Relaxed structures from a DFT study of SiH2 adsorbed on bare monoclinic HfO2(-111)

They can include metastable forms and reference structures, such as a clean host or a free molecule. Learned potentials proposed many of the starting structures, and made any amorphous part.

A slab (H2Hf36O72Si), relaxed in r2SCAN+rVV10 with the first 36 atoms held:
111
Lattice="11.8704 0 0 -4.9449 11.0328 0 0 0 26" pbc="T T F"
O 7.925 3.174 5
O 2.319 6.852 5
O -3.286 10.529 5
O 10.59 0.415 5.448
O 4.985 4.093 5.448
O -0.62 7.771 5.448
O 4.385 0.5 5.553
O -1.22 4.177 5.553
O 5.045 7.855 5.553
O 8.164 0.628 5.949
Hf 9.442 2.306 5.904
O 2.559 4.306 5.949
Hf 3.837 5.984 5.904
O -3.046 7.983 5.949
Hf -1.768 9.662 5.904
O 1.771 1.988 6.135
O 8.036 5.665 6.135
O 2.431 9.343 6.135
Hf 3.791 2.556 6.16
Hf -1.815 6.234 6.16
Hf 4.451 9.911 6.16
Hf 6.25 0.095 6.445
Hf 0.579 0.316 6.425
Hf 0.645 3.773 6.445
Hf 6.844 3.994 6.425
Hf 6.91 7.45 6.445
Hf 1.239 7.671 6.425
O 5.826 2.099 6.943
O 0.221 5.776 6.943
O 6.486 9.454 6.943
O -0.571 2.208 7.154
O 5.695 5.886 7.154
O 0.089 9.564 7.154
O 8.513 3.061 7.492
O 2.908 6.738 7.492
O -2.697 10.416 7.492
O 3.732 2.898 8.133
O -1.872 6.568 8.125
O 4.396 10.246 8.135
O 6.639 0.174 8.5
O 1.031 3.838 8.498
O 7.293 7.545 8.492
O 0.234 0.272 8.727
O 6.493 3.941 8.73
O 0.887 7.622 8.733
Hf 5.479 2.029 9.032
Hf -0.1 5.694 9.049
Hf 6.138 9.376 9.035
O 4.22 0.431 9.202
O -1.386 4.102 9.218
O 4.868 7.789 9.212
Hf -0.294 2.239 9.276
Hf 5.986 5.926 9.265
Hf 0.379 9.591 9.275
Hf 8.534 3.534 9.482
Hf 2.918 7.188 9.529
Hf -2.667 10.885 9.474
O 9.635 1.668 9.56
O 4.06 5.352 9.579
O -1.572 9.041 9.56
Hf 8.371 0.071 9.747
Hf -2.841 7.445 9.728
Hf 2.766 3.797 9.755
O 8.038 5.514 10.031
O 1.773 1.837 10.061
O 2.427 9.179 10.061
O 7.222 1.914 10.282
O 1.627 5.592 10.26
O -3.988 9.294 10.275
O 4.515 2.889 10.639
O -1.092 6.609 10.607
O 5.194 10.262 10.652
O -0.263 2.648 11.313
O 6.051 6.459 11.256
O 0.392 10.038 11.295
O 8.854 3.555 11.597
O -2.391 10.956 11.604
O 3.186 7.226 11.68
O 2.412 3.672 11.839
O -3.179 7.384 11.82
O 3.086 11.018 11.839
Hf 1.504 1.731 12.225
Hf 7.612 1.983 12.335
Hf 7.67 5.486 12.316
Hf 2.082 9.091 12.34
Hf -3.6 9.378 12.338
Hf 1.989 5.632 12.514
Hf 4.497 3.237 12.605
O 6.526 3.785 12.581
Hf -1.131 6.909 12.557
O 0.841 7.394 12.645
Hf 5.135 10.585 12.625
O 0.243 0.177 12.714
Hf -1.275 3.552 12.772
O 6.374 8.864 12.842
O 5.721 1.466 12.88
Hf 5.084 7.143 12.85
Hf -0.506 10.804 12.896
O 4.091 5.236 13.063
O 9.484 1.61 13.231
O -1.755 9.013 13.24
O 3.263 1.684 13.319
O -2.294 5.35 13.252
O 3.945 9.041 13.315
O 0.431 2.783 13.817
O 6.64 6.303 13.751
O 0.999 9.912 13.774
O 1.74 5.09 14.433
Si 0.81 3.907 14.987
H -0.559 4.407 15.358
H 1.427 3.212 16.137

A slab (H2Hf36O72Si), relaxed in r2SCAN+rVV10 with the first 36 atoms held:
111
Lattice="11.8704 0 0 -4.9449 11.0328 0 0 0 26" pbc="T T F"
O 7.925 3.174 5
O 2.319 6.852 5
O -3.286 10.529 5
O 10.59 0.415 5.448
O 4.985 4.093 5.448
O -0.62 7.771 5.448
O 4.385 0.5 5.553
O -1.22 4.177 5.553
O 5.045 7.855 5.553
O 8.164 0.628 5.949
Hf 9.442 2.306 5.904
O 2.559 4.306 5.949
Hf 3.837 5.984 5.904
O -3.046 7.983 5.949
Hf -1.768 9.662 5.904
O 1.771 1.988 6.135
O 8.036 5.665 6.135
O 2.431 9.343 6.135
Hf 3.791 2.556 6.16
Hf -1.815 6.234 6.16
Hf 4.451 9.911 6.16
Hf 6.25 0.095 6.445
Hf 0.579 0.316 6.425
Hf 0.645 3.773 6.445
Hf 6.844 3.994 6.425
Hf 6.91 7.45 6.445
Hf 1.239 7.671 6.425
O 5.826 2.099 6.943
O 0.221 5.776 6.943
O 6.486 9.454 6.943
O -0.571 2.208 7.154
O 5.695 5.886 7.154
O 0.089 9.564 7.154
O 8.513 3.061 7.492
O 2.908 6.738 7.492
O -2.697 10.416 7.492
O 3.741 2.906 8.128
O -1.872 6.575 8.14
O 4.4 10.27 8.122
O 6.636 0.189 8.496
O 1.035 3.857 8.501
O 7.302 7.53 8.497
O 0.226 0.267 8.71
O 6.496 3.954 8.725
O 0.887 7.623 8.738
Hf 5.48 2.022 9.026
Hf -0.125 5.709 9.032
Hf 6.159 9.38 9.041
O 4.208 0.432 9.187
O -1.386 4.104 9.19
O 4.868 7.792 9.164
Hf -0.29 2.231 9.291
Hf 5.982 5.931 9.268
Hf 0.371 9.61 9.281
Hf 8.539 3.557 9.483
Hf 2.934 7.229 9.499
Hf -2.693 10.861 9.483
O 9.652 1.682 9.611
O 4.043 5.36 9.588
O -1.554 9.023 9.579
Hf 8.375 0.08 9.728
Hf 2.773 3.778 9.73
Hf -2.847 7.454 9.776
O 1.786 1.831 10.032
O 2.42 9.204 10.042
O 8.021 5.526 10.063
O 7.227 1.947 10.266
O 1.613 5.6 10.283
O -3.975 9.27 10.265
O 4.522 2.893 10.632
O 5.138 10.213 10.619
O -1.089 6.545 10.666
O -0.187 2.797 11.31
O 6.02 6.486 11.265
O 0.424 10.122 11.293
O 8.891 3.598 11.599
O 3.226 7.256 11.613
O -2.33 10.952 11.589
O 8.03 0.033 11.833
O 2.43 3.667 11.822
O -3.171 7.404 11.87
Hf 1.536 1.655 12.184
Hf 7.596 2.035 12.307
Hf 7.681 5.535 12.341
Hf 2.013 5.665 12.333
Hf 2.07 9.141 12.335
Hf -3.584 9.46 12.434
Hf 4.489 3.26 12.592
O 6.509 3.845 12.556
Hf -1.121 6.919 12.627
O 0.891 7.443 12.615
Hf 5.091 10.618 12.586
Hf -1.257 3.484 12.803
Hf 5.077 7.221 12.847
O 6.364 8.964 12.817
O 5.733 1.515 12.887
Hf -0.513 10.822 12.913
O 0.146 5.062 12.969
O -1.584 8.92 13.139
O 9.456 1.692 13.214
O 3.891 5.298 13.197
O 3.317 1.724 13.269
O -2.322 5.349 13.307
O 3.928 9.05 13.308
O 0.26 2.195 13.849
O 6.595 6.355 13.761
O 1.03 9.963 13.782
O -3.462 10.855 14.036
H 10.836 0.005 14.558
Si 0.293 0.739 14.643
H 0.456 0.987 16.09
